Relaxed structures from a DFT study of interstitial Cl at the Cd core of the 30° Shockley partial in CdTe (F-43m)

They can include metastable forms and reference structures, such as a clean host or a free molecule. Learned potentials proposed many of the starting structures, and made any amorphous part.

The defect in the dipole's cell (Cd288ClTe288, charge +1), relaxed in r2SCAN:
577
Lattice="24.8616 -22.7179 1.0841 23.4425 22.7179 -1.3517 0 0 18.5481" pbc="T T T"
Cd 33.172 11.814 -0.652
Cd 17.091 11.797 -0.562
Te 27.872 7.072 -0.475
Cd 22.479 8.002 -0.469
Cd 30.537 8.029 -0.544
Te 22.472 10.845 -0.491
Te 30.506 10.86 -0.547
Cd 25.15 11.796 -0.489
Te 17.126 14.649 -0.547
Cd 19.816 15.584 -0.455
Cd 27.848 15.597 -0.484
Te 25.173 14.637 -0.445
Te 27.906 18.436 -0.384
Te 19.892 18.429 -0.349
Cd 22.583 19.389 -0.332
Cd 31.079 -3.335 0.06
Te 36.623 -4.21 0.19
Cd 36.596 -7.059 0.325
Cd 14.977 -3.35 0.331
Te 17.758 -8.06 0.353
Cd 12.4 -7.171 0.626
Cd 39.315 -3.265 0.641
Te 12.363 -4.357 0.74
Te 9.721 -8.08 0.762
Cd 7.138 -3.321 0.898
Te 47.655 -0.488 0.907
Cd 44.984 0.461 0.959
Te 7.291 -0.477 1.073
Cd 4.64 0.509 1.118
Te 39.973 -0.514 1.269
Te 4.9 3.336 1.346
Cd 39.933 4.306 1.339
Cd 37.406 0.573 1.412
Cd 7.599 4.28 1.372
Te 7.665 7.122 1.448
Te 39.931 7.126 1.429
Cd 10.37 8.023 1.545
Te 13.125 3.204 1.636
Te 37.269 3.372 1.59
Cd 34.539 8.075 1.622
Cd 13.072 11.821 1.63
Te 15.762 7.076 1.715
Te 34.529 10.895 1.655
Cd 15.771 4.23 1.773
Cd 31.948 4.246 1.809
Te 31.892 7.079 1.763
Cd 18.448 8.009 1.8
Cd 26.514 8.017 1.838
Te 18.445 10.857 1.763
Te 26.493 10.854 1.828
Cd 21.129 11.795 1.824
Cd 29.165 11.809 1.775
Te 29.174 14.644 1.827
Te 21.229 3.294 1.9
Te 29.295 3.285 1.924
Cd 23.908 4.232 1.93
Te 23.839 7.071 1.854
Te 21.162 14.64 1.86
Cd 23.844 15.593 1.876
Cd 26.599 19.41 1.946
Te 23.921 18.435 1.976
Te 18.744 -0.496 2.09
Te 26.826 -0.495 2.134
Te 34.875 -0.465 2.102
Cd 13.642 0.386 2.127
Cd 21.415 0.462 2.088
Cd 29.489 0.455 2.097
Cd 27.036 -3.327 2.339
Te 24.359 -4.259 2.354
Te 32.484 -4.25 2.398
Cd 18.986 -3.32 2.404
Cd 35.17 -3.299 2.432
Te 21.733 -19.42 2.547
Cd 24.41 -18.449 2.471
Te 24.483 -15.61 2.546
Cd 27.164 -14.656 2.515
Te 27.181 -11.814 2.523
Cd 29.865 -10.871 2.536
Te 21.774 -8.038 2.535
Te 29.849 -8.026 2.476
Cd 24.448 -7.096 2.47
Cd 32.539 -7.101 2.527
Cd 19.164 -14.646 2.645
Te 35.248 -11.84 2.609
Cd 21.815 -10.872 2.574
Te 16.351 -4.308 2.611
Te 19.141 -11.819 2.682
Te 37.954 -8.037 2.65
Cd 16.413 -7.134 2.678
Cd 13.771 -10.914 2.86
Te 13.755 -8.093 2.923
Cd 40.656 -7.145 2.87
Te 40.715 -4.298 2.945
Cd 8.403 -7.119 3.091
Cd 43.415 -3.366 3.07
Cd 11.093 -3.302 3.077
Te 8.432 -4.288 3.202
Te 11.164 -0.483 3.263
Te 43.8 -0.538 3.348
Cd 8.564 0.571 3.387
Te 3.37 -0.468 3.462
Cd 0.698 0.48 3.5
Cd 41.241 0.569 3.542
Te 8.96 3.368 3.695
Te 41.227 3.376 3.685
Cd 38.587 8.072 3.749
Cd 11.711 4.247 3.864
Cd 35.895 4.334 3.892
Te 11.704 7.091 3.889
Te 35.908 7.148 3.921
Cd 14.401 8.004 4.03
Te 14.411 10.862 3.965
Cd 33.176 11.826 3.979
Te 17.205 3.31 4.108
Te 33.286 3.312 4.149
Te 19.81 7.091 4.133
Cd 30.534 8.031 4.076
Te 22.477 10.861 4.146
Te 30.511 10.864 4.084
Cd 17.102 11.782 4.088
Cd 25.155 11.809 4.146
Te 17.139 14.632 4.107
Cd 27.934 4.242 4.226
Cd 19.882 4.256 4.21
Te 27.868 7.077 4.156
Cd 22.493 8.022 4.168
Te 25.178 14.648 4.191
Cd 19.83 15.562 4.191
Cd 27.853 15.609 4.151
Te 25.269 3.292 4.258
Te 19.909 18.407 4.296
Te 27.918 18.449 4.255
Cd 22.597 19.372 4.31
Te 22.775 -0.483 4.426
Te 30.839 -0.504 4.436
Cd 25.446 0.46 4.422
Cd 33.467 0.493 4.366
Te 14.931 -0.512 4.547
Cd 17.544 0.51 4.454
Te 20.333 -4.261 4.729
Te 28.409 -4.255 4.67
Cd 22.998 -3.311 4.66
Cd 31.097 -3.336 4.699
Te 25.744 -19.4 4.783
Cd 28.43 -18.438 4.759
Te 28.508 -15.596 4.831
Cd 25.84 -10.867 4.841
Te 25.806 -8.029 4.791
Cd 28.486 -7.095 4.787
Te 36.63 -4.171 4.803
Cd 20.469 -18.421 4.884
Cd 31.199 -14.653 4.86
Cd 23.168 -14.643 4.87
Te 23.161 -11.808 4.89
Te 31.223 -11.805 4.857
Cd 33.919 -10.881 4.929
Te 33.922 -8.019 4.857
Cd 20.423 -7.096 4.851
Cd 36.606 -7.045 4.938
Cd 15.025 -3.315 4.926
Te 20.491 -15.592 4.959
Cd 17.797 -10.881 5.008
Te 17.759 -8.054 4.997
Te 15.124 -11.825 5.169
Cd 12.414 -7.152 5.248
Te 12.41 -4.331 5.341
Cd 39.355 -3.387 5.258
Te 9.733 -8.066 5.396
Cd 7.148 -3.3 5.533
Te 47.715 -0.508 5.568
Te 39.657 -0.518 5.676
Cd 12.469 0.39 5.677
Cd 45.082 0.477 5.672
Te 7.387 -0.463 5.755
Cd 4.715 0.497 5.796
Te 4.916 3.334 5.99
Cd 7.617 4.277 6.024
Cd 39.967 4.379 6.017
Te 7.675 7.12 6.103
Te 39.933 7.183 6.073
Cd 37.264 0.752 6.181
Te 13.02 3.198 6.17
Cd 10.385 8.006 6.233
Cd 34.543 8.078 6.241
Te 37.262 3.508 6.254
Te 34.532 10.899 6.284
Cd 13.068 11.841 6.267
Cd 15.731 4.128 6.384
Cd 31.923 4.282 6.445
Te 15.733 7.005 6.354
Te 31.887 7.106 6.396
Cd 18.413 7.972 6.446
Te 18.437 10.825 6.412
Cd 29.169 11.82 6.403
Te 21.238 3.301 6.543
Te 23.844 7.081 6.491
Cd 26.518 8.028 6.47
Te 26.497 10.864 6.462
Cd 21.121 11.771 6.47
Te 21.163 14.618 6.509
Te 29.18 14.655 6.46
Cd 23.843 15.575 6.521
Te 29.283 3.294 6.553
Cd 23.911 4.245 6.565
Te 23.92 18.417 6.622
Cd 26.596 19.391 6.587
Te 34.861 -0.496 6.712
Cd 29.466 0.465 6.722
Te 18.808 -0.502 6.79
Te 26.806 -0.489 6.752
Cd 21.46 0.474 6.751
Te 24.36 -4.255 6.982
Te 32.495 -4.239 7.042
Cd 18.982 -3.338 7.049
Cd 27.036 -3.319 6.975
Cd 24.435 -18.436 7.112
Cd 27.171 -14.645 7.149
Te 29.855 -8.018 7.112
Cd 24.452 -7.092 7.106
Cd 35.198 -3.351 7.092
Te 21.76 -19.407 7.197
Te 24.491 -15.6 7.185
Te 27.186 -11.804 7.16
Cd 21.825 -10.86 7.213
Cd 29.869 -10.864 7.168
Te 21.776 -8.028 7.171
Cd 32.544 -7.095 7.16
Cd 19.179 -14.626 7.286
Te 19.149 -11.803 7.321
Te 35.253 -11.848 7.261
Te 37.949 -8.013 7.281
Cd 16.409 -7.107 7.315
Te 16.334 -4.285 7.258
Cd 13.769 -10.893 7.493
Cd 40.654 -7.135 7.503
Te 13.75 -8.072 7.559
Te 40.721 -4.276 7.592
Cd 8.411 -7.11 7.726
Cd 43.436 -3.354 7.695
Cd 11.129 -3.347 7.68
Te 8.449 -4.278 7.835
Te 43.65 -0.507 7.93
Cd 41.02 0.507 7.992
Te 11.404 -0.564 8.054
Te 3.359 -0.486 8.087
Cd 8.72 0.5 8.108
Cd 0.712 0.492 8.158
Te 8.979 3.317 8.346
Te 41.211 3.32 8.309
Cd 38.582 8.098 8.401
Cd 11.743 4.098 8.534
Te 11.723 6.988 8.545
Cd 35.852 4.392 8.581
Te 35.895 7.194 8.569
Te 14.404 10.86 8.596
Cd 33.177 11.815 8.613
Te 17.148 3.274 8.75
Cd 14.389 7.998 8.654
Cd 30.523 8.054 8.708
Te 30.504 10.88 8.719
Cd 17.094 11.789 8.721
Te 17.131 14.642 8.743
Te 33.262 3.328 8.776
Cd 19.842 4.212 8.844
Te 19.798 7.057 8.769
Te 27.864 7.088 8.79
Cd 22.482 7.999 8.809
Te 22.475 10.842 8.789
Cd 25.154 11.793 8.788
Te 25.178 14.634 8.835
Cd 19.825 15.571 8.823
Cd 27.853 15.593 8.792
Te 25.264 3.298 8.891
Cd 27.923 4.257 8.856
Te 19.907 18.418 8.927
Te 27.912 18.433 8.895
Cd 22.598 19.381 8.946
Te 14.675 -0.603 9.03
Cd 17.355 0.454 9.027
Cd 25.438 0.469 9.044
Cd 33.448 0.515 8.985
Te 22.787 -0.494 9.076
Te 30.823 -0.5 9.052
Te 28.408 -4.254 9.305
Cd 23.007 -3.324 9.297
Cd 31.094 -3.332 9.346
Te 25.754 -19.393 9.427
Cd 28.437 -18.429 9.392
Te 25.806 -8.029 9.428
Cd 28.488 -7.097 9.426
Te 20.341 -4.266 9.371
Cd 20.453 -18.436 9.522
Te 28.504 -15.59 9.467
Cd 23.161 -14.651 9.51
Cd 31.188 -14.637 9.492
Te 23.16 -11.815 9.527
Te 31.221 -11.792 9.493
Cd 25.839 -10.87 9.48
Te 33.918 -8.003 9.496
Cd 20.424 -7.098 9.492
Te 36.625 -4.174 9.467
Te 20.482 -15.605 9.597
Cd 17.798 -10.874 9.645
Cd 33.913 -10.859 9.559
Te 17.758 -8.049 9.627
Cd 36.607 -7.05 9.586
Cd 14.976 -3.348 9.605
Te 15.119 -11.803 9.806
Cd 12.402 -7.169 9.899
Cd 39.343 -3.369 9.908
Te 9.723 -8.079 10.033
Te 12.362 -4.356 10.013
Cd 7.143 -3.323 10.174
Te 47.667 -0.494 10.188
Cd 45.009 0.469 10.249
Te 39.603 -0.502 10.272
Te 7.305 -0.48 10.352
Cd 4.658 0.511 10.408
Te 4.907 3.339 10.626
Cd 7.605 4.285 10.648
Cd 39.954 4.363 10.635
Te 7.669 7.127 10.723
Te 39.925 7.17 10.705
Cd 37.21 0.753 10.845
Cd 10.374 8.03 10.819
Te 13.127 3.205 10.911
Te 37.245 3.51 10.895
Cd 34.534 8.091 10.904
Te 34.527 10.909 10.93
Cd 13.07 11.842 10.904
Cd 15.774 4.231 11.05
Te 15.764 7.078 10.99
Te 31.873 7.133 11.028
Te 18.446 10.859 11.048
Cd 31.891 4.316 11.069
Te 23.843 7.069 11.132
Cd 18.451 8.01 11.08
Cd 26.518 8.016 11.118
Te 26.497 10.853 11.106
Cd 21.132 11.793 11.104
Cd 29.169 11.808 11.054
Te 21.164 14.638 11.143
Te 29.178 14.643 11.104
Te 21.23 3.293 11.177
Te 29.262 3.302 11.179
Cd 23.909 4.23 11.208
Cd 23.847 15.589 11.156
Cd 26.603 19.406 11.224
Te 34.804 -0.5 11.314
Cd 29.379 0.472 11.299
Te 23.924 18.432 11.259
Te 18.743 -0.496 11.365
Te 26.747 -0.507 11.377
Cd 13.645 0.387 11.407
Cd 21.414 0.461 11.364
Te 24.354 -4.264 11.626
Cd 27.032 -3.333 11.615
Cd 24.447 -7.099 11.743
Te 32.486 -4.242 11.686
Cd 18.985 -3.319 11.678
Te 21.75 -19.416 11.829
Cd 24.427 -18.441 11.753
Te 24.487 -15.604 11.824
Cd 27.169 -14.652 11.792
Te 27.185 -11.81 11.799
Cd 21.819 -10.869 11.849
Cd 29.869 -10.868 11.812
Te 21.772 -8.037 11.809
Te 29.852 -8.023 11.753
Cd 32.541 -7.098 11.811
Cd 35.186 -3.348 11.763
Cd 19.169 -14.63 11.922
Te 35.25 -11.831 11.883
Te 37.945 -8.011 11.928
Te 16.35 -4.304 11.886
Te 19.142 -11.806 11.957
Cd 16.413 -7.129 11.955
Cd 13.77 -10.904 12.144
Cd 40.648 -7.124 12.142
Te 13.755 -8.084 12.2
Te 40.707 -4.268 12.233
Cd 43.42 -3.356 12.326
Cd 8.407 -7.122 12.365
Cd 11.096 -3.304 12.354
Te 8.436 -4.291 12.479
Te 11.17 -0.485 12.544
Te 43.648 -0.512 12.539
Cd 41.028 0.507 12.584
Te 3.369 -0.471 12.74
Cd 8.572 0.573 12.667
Cd 0.699 0.479 12.786
Te 41.203 3.322 12.928
Te 8.963 3.369 12.971
Cd 38.58 8.072 13.048
Cd 11.714 4.251 13.139
Te 11.706 7.094 13.161
Te 35.891 7.172 13.211
Te 14.411 10.872 13.235
Cd 35.859 4.363 13.254
Cd 14.402 8.013 13.302
Cd 33.177 11.827 13.262
Cd 33.215 0.571 13.444
Te 17.21 3.31 13.383
Te 33.228 3.375 13.387
Te 19.815 7.089 13.41
Te 27.869 7.072 13.436
Cd 22.499 8.02 13.448
Cd 30.532 8.034 13.374
Te 22.481 10.859 13.425
Te 30.511 10.866 13.367
Cd 17.097 11.806 13.362
Cd 25.159 11.806 13.426
Te 17.124 14.659 13.385
Cd 27.856 15.606 13.429
Te 25.268 3.287 13.537
Cd 27.934 4.237 13.515
Cd 19.887 4.254 13.489
Te 25.181 14.646 13.47
Cd 19.819 15.58 13.461
Te 27.919 18.446 13.533
Te 30.662 -0.532 13.633
Te 19.89 18.425 13.565
Cd 22.581 19.381 13.579
Te 22.77 -0.487 13.705
Cd 17.551 0.51 13.734
Cd 25.442 0.455 13.709
Te 14.936 -0.508 13.828
Te 28.397 -4.268 13.944
Cd 22.994 -3.315 13.933
Cd 28.434 -18.437 14.038
Te 20.329 -4.265 14.003
Cd 31.087 -3.342 13.997
Te 25.749 -19.402 14.064
Te 28.509 -15.596 14.107
Cd 23.152 -14.654 14.146
Cd 31.2 -14.653 14.135
Te 31.224 -11.805 14.132
Cd 25.832 -10.878 14.116
Te 25.796 -8.039 14.065
Te 33.924 -8.015 14.136
Cd 20.42 -7.099 14.127
Cd 28.476 -7.107 14.064
Te 36.639 -4.148 14.117
Cd 20.437 -18.439 14.15
Te 20.475 -15.608 14.231
Te 23.152 -11.819 14.165
Cd 33.92 -10.876 14.205
Cd 36.603 -7.022 14.232
Cd 15.027 -3.312 14.204
Cd 17.795 -10.883 14.287
Te 17.757 -8.056 14.273
Te 15.121 -11.825 14.45
Cd 12.415 -7.151 14.529
Cd 39.356 -3.272 14.545
Te 12.412 -4.33 14.619
Te 9.735 -8.065 14.674
Cd 7.149 -3.303 14.809
Te 47.635 -0.494 14.811
Te 39.6 -0.434 14.838
Cd 44.974 0.467 14.879
Te 7.384 -0.465 15.03
Cd 12.472 0.391 14.958
Cd 4.712 0.494 15.074
Te 4.917 3.331 15.267
Cd 7.617 4.275 15.3
Cd 39.915 4.295 15.278
Te 39.918 7.116 15.343
Te 13.022 3.2 15.445
Te 7.674 7.118 15.377
Cd 37.055 0.608 15.524
Te 37.225 3.401 15.526
Cd 10.385 8.005 15.506
Cd 34.538 8.079 15.546
Cd 13.067 11.844 15.54
Te 15.734 7.007 15.624
Te 34.529 10.899 15.569
Te 34.503 -0.504 15.71
Cd 15.732 4.13 15.656
Te 31.888 7.088 15.683
Cd 18.412 7.978 15.716
Te 18.435 10.833 15.679
Te 26.5 10.857 15.741
Cd 21.118 11.782 15.741
Cd 29.171 11.814 15.69
Te 29.181 14.65 15.739
Te 21.245 3.296 15.822
Te 29.284 3.279 15.836
Cd 31.928 4.257 15.767
Te 23.85 7.075 15.77
Cd 26.525 8.02 15.756
Te 21.155 14.629 15.777
Cd 23.836 15.584 15.791
Cd 23.921 4.238 15.852
Te 23.908 18.426 15.891
Cd 26.586 19.395 15.858
Te 26.8 -0.497 16.039
Cd 29.47 0.447 16.021
Cd 21.475 0.469 16.041
Te 18.819 -0.503 16.069
Cd 27.025 -3.328 16.248
Te 24.35 -4.265 16.256
Te 32.493 -4.253 16.321
Cd 18.983 -3.339 16.325
Cd 24.409 -18.446 16.382
Cd 27.159 -14.654 16.423
Te 27.177 -11.814 16.435
Cd 29.861 -10.874 16.443
Te 21.768 -8.041 16.445
Te 29.845 -8.031 16.387
Cd 24.443 -7.102 16.38
Cd 32.531 -7.099 16.439
Cd 35.189 -3.243 16.389
Te 21.733 -19.418 16.46
Te 24.478 -15.609 16.458
Te 35.254 -11.85 16.534
Cd 21.811 -10.876 16.487
Te 16.336 -4.287 16.534
Cd 19.152 -14.656 16.562
Te 19.138 -11.828 16.595
Te 37.945 -8.014 16.561
Cd 16.409 -7.11 16.592
Cd 13.769 -10.899 16.778
Te 13.751 -8.078 16.838
Cd 40.634 -7.087 16.779
Te 40.691 -4.231 16.874
Cd 8.41 -7.111 17.003
Cd 11.128 -3.347 16.956
Cd 43.411 -3.334 16.97
Te 8.449 -4.279 17.111
Te 43.622 -0.495 17.181
Te 11.401 -0.564 17.331
Te 3.324 -0.48 17.348
Cd 40.923 0.411 17.279
Cd 0.664 0.484 17.4
Cd 8.718 0.498 17.383
Te 8.979 3.315 17.621
Te 41.185 3.259 17.567
Cl 37.288 -0.75 17.716
Cd 38.586 8.061 17.673
Cd 11.741 4.098 17.808
Te 11.722 6.986 17.818
Te 35.901 7.154 17.848
Cd 35.885 4.344 17.859
Cd 14.389 7.995 17.925
Te 14.405 10.855 17.865
Te 17.148 3.274 18.022
Te 19.797 7.058 18.038
Te 33.292 3.265 18.057
Cd 19.841 4.213 18.116
Cd 33.529 0.419 18.229
Te 25.279 3.29 18.177
Cd 27.944 4.238 18.151
Te 14.677 -0.606 18.301
Te 30.844 -0.503 18.346
Cd 17.356 0.454 18.3
Te 22.814 -0.493 18.364
Cd 25.476 0.46 18.356
Te 20.342 -4.27 18.646
Te 28.395 -4.264 18.577
Cd 23.007 -3.325 18.573
Te 25.737 -19.4 18.693
Cd 28.422 -18.436 18.663
Te 28.496 -15.597 18.739
Te 25.797 -8.038 18.702
Cd 28.479 -7.104 18.698
Cd 20.407 -18.465 18.787
Cd 23.145 -14.664 18.783
Cd 31.181 -14.646 18.766
Te 23.15 -11.826 18.801
Te 31.214 -11.803 18.767
Cd 25.829 -10.878 18.754
Cd 33.906 -10.873 18.833
Te 33.911 -8.022 18.767
Cd 20.422 -7.103 18.767
Te 20.469 -15.629 18.868
Cd 17.794 -10.887 18.919
Te 15.122 -11.834 19.079
